Relaxed structures: P6/mmm YbSi2(11-20) on Fm-3m Cs2PtCl6(111)

3 cells of YbSi2(11-20) on 2 of Cs2PtCl6(111), with [1-100] along [10-1]; the film is strained by +3.7% and −1.1% in the plane and −2.7% along its normal. The learned potential PET-MAD placed the film on the substrate, for up to three pairs of terminations. DFT then relaxed up to 6 Å on each side of the interface, with the rest of the substrate held and the rest of the film rigid, and the same atoms of each slab alone.

The interface (48 Cl, 16 Cs, 8 Pt, 36 Si and 18 Yb atoms), relaxed in r2SCAN+rVV10:
126
Lattice="7.1792 0 0 0 12.4348 0 0 0 48" pbc="T T F"
Cs 0.005 4.144 7.145
Cs 3.595 10.362 7.145
Cl 1.66 0.959 7.205
Cl 5.527 0.957 7.208
Cl 3.59 4.309 7.205
Cl 1.937 7.174 7.208
Cl 5.249 7.176 7.205
Cl 0.001 10.527 7.205
Pt 0.004 0.002 8.554
Pt 3.594 6.219 8.554
Cl 0.001 1.907 9.914
Cl 1.942 5.265 9.912
Cl 5.244 5.267 9.915
Cl 3.59 8.125 9.914
Cl 1.655 11.484 9.915
Cl 5.532 11.482 9.912
Cs 3.595 2.077 10.059
Cs 0.006 8.294 10.059
Cs 0 0 12.992
Cs 3.59 6.217 12.992
Cl 3.59 0.163 13.108
Cl 1.936 3.027 13.108
Cl 5.243 3.027 13.108
Cl 0 6.38 13.108
Cl 1.654 9.245 13.108
Cl 5.526 9.245 13.108
Pt 3.59 2.072 14.458
Pt 0 8.29 14.458
Cl 1.936 1.118 15.808
Cl 5.243 1.118 15.808
Cl 3.59 3.982 15.808
Cl 1.654 7.335 15.808
Cl 5.526 7.335 15.808
Cl 0 10.2 15.808
Cs 0 4.145 15.923
Cs 3.59 10.362 15.923
Cs 3.59 2.072 18.854
Cs 0 8.29 18.854
Cl 0 2.235 18.969
Cl 1.654 5.1 18.969
Cl 5.526 5.1 18.969
Cl 3.59 8.453 18.969
Cl 1.936 11.317 18.969
Cl 5.243 11.317 18.969
Pt 0 4.145 20.32
Pt 3.59 10.362 20.32
Cl 1.654 3.19 21.67
Cl 5.526 3.19 21.67
Cl 0 6.054 21.67
Cl 1.936 9.408 21.67
Cl 5.243 9.408 21.67
Cl 3.59 12.272 21.67
Cs 0 0 21.785
Cs 3.59 6.217 21.785
Cl 5.346 1.145 24.437
Cs 7.115 3.97 24.66
Cs 3.702 10.505 24.663
Cl 3.472 4.201 24.916
Cl 4.842 7.159 24.934
Cl 0.16 10.604 24.908
Cl 1.657 7.044 24.984
Cl 1.89 0.904 25.067
Pt 3.304 6.163 26.352
Pt 0.378 12.306 26.435
Cs 4.24 1.989 27.245
Cs 6.743 8.264 27.289
Cl 5.021 5.366 27.731
Cl 5.842 11.397 27.699
Cl 1.7 5.178 27.839
Cl 0.719 1.555 28.047
Cl 2.837 8.578 28.054
Cl 3.086 11.658 29.285
Yb 1.958 5.204 30.523
Yb 2.075 9.222 30.498
Yb 1.611 1.159 30.569
Si 6.765 11.325 30.573
Si 4.228 3.165 30.735
Si 6.614 3.353 30.722
Si 4.385 7.122 30.728
Si 6.773 7.114 30.738
Si 4.476 11.168 30.953
Yb 5.484 1.058 32.708
Si 3.047 3.129 32.721
Si 0.652 3.155 32.699
Si 3.164 7.221 32.702
Si 0.774 7.259 32.72
Yb 5.546 9.225 32.749
Si 0.639 11.362 32.665
Si 3.013 11.546 32.728
Yb 5.483 5.18 32.805
Yb 1.873 1.053 34.724
Si 4.299 3.1 34.697
Si 6.647 3.102 34.715
Yb 1.905 5.179 34.746
Si 4.331 7.249 34.725
Si 6.682 7.213 34.698
Yb 1.91 9.325 34.717
Si 4.311 11.359 34.663
Si 6.656 11.384 34.696
Yb 5.489 1.033 36.662
Si 0.7 3.111 36.658
Si 3.101 3.099 36.662
Yb 5.489 5.178 36.662
Si 3.101 7.244 36.662
Si 0.7 7.256 36.658
Yb 5.489 9.323 36.662
Si 0.7 11.401 36.658
Si 3.101 11.389 36.662
Yb 1.898 1.03 38.684
Si 4.283 3.111 38.685
Si 6.698 3.108 38.684
Yb 1.898 5.175 38.684
Si 4.283 7.256 38.685
Si 6.698 7.253 38.684
Yb 1.898 9.32 38.684
Si 4.283 11.401 38.685
Si 6.698 11.398 38.684
Yb 5.491 1.031 40.71
Si 0.699 3.103 40.711
Si 3.1 3.104 40.715
Yb 5.491 5.176 40.71
Si 0.699 7.248 40.711
Si 3.1 7.249 40.715
Yb 5.491 9.321 40.71
Si 0.699 11.393 40.711
Si 3.1 11.394 40.715

The strained slab of P6/mmm YbSi2(11-20) alone (36 Si and 18 Yb atoms), relaxed in r2SCAN+rVV10:
54
Lattice="7.1792 0 0 0 12.4348 0 0 0 24" pbc="T T F"
Si 4.299 3.103 7.013
Si 6.749 3.102 7.012
Si 4.299 7.248 7.013
Si 6.749 7.247 7.012
Si 4.299 11.393 7.013
Si 6.749 11.392 7.012
Yb 1.934 1.03 7.165
Yb 1.934 5.175 7.165
Yb 1.934 9.32 7.165
Yb 5.523 1.03 9.032
Si 0.73 3.105 9.038
Si 3.137 3.102 9.038
Yb 5.523 5.175 9.033
Si 0.73 7.25 9.038
Si 3.137 7.246 9.038
Yb 5.523 9.32 9.032
Si 0.73 11.394 9.038
Si 3.137 11.391 9.038
Si 4.35 3.107 11.032
Si 6.693 3.099 11.029
Si 6.693 7.244 11.029
Si 4.35 7.252 11.032
Si 4.35 11.397 11.032
Si 6.693 11.389 11.029
Yb 1.933 1.03 11.066
Yb 1.933 5.175 11.066
Yb 1.933 9.32 11.066
Yb 5.521 1.031 12.99
Si 0.732 3.109 12.986
Si 3.133 3.096 12.991
Yb 5.521 5.176 12.99
Si 3.133 7.241 12.991
Si 0.732 7.254 12.986
Yb 5.521 9.321 12.99
Si 0.732 11.399 12.986
Si 3.133 11.386 12.991
Yb 1.93 1.027 15.012
Si 4.315 3.109 15.014
Si 6.73 3.106 15.012
Yb 1.93 5.172 15.012
Si 4.315 7.254 15.014
Si 6.73 7.251 15.012
Yb 1.93 9.317 15.012
Si 4.315 11.399 15.014
Si 6.73 11.396 15.012
Yb 5.524 1.028 17.038
Si 0.732 3.101 17.039
Si 3.133 3.101 17.044
Yb 5.524 5.173 17.038
Si 0.732 7.246 17.039
Si 3.133 7.246 17.044
Yb 5.524 9.318 17.038
Si 0.732 11.39 17.039
Si 3.133 11.391 17.044
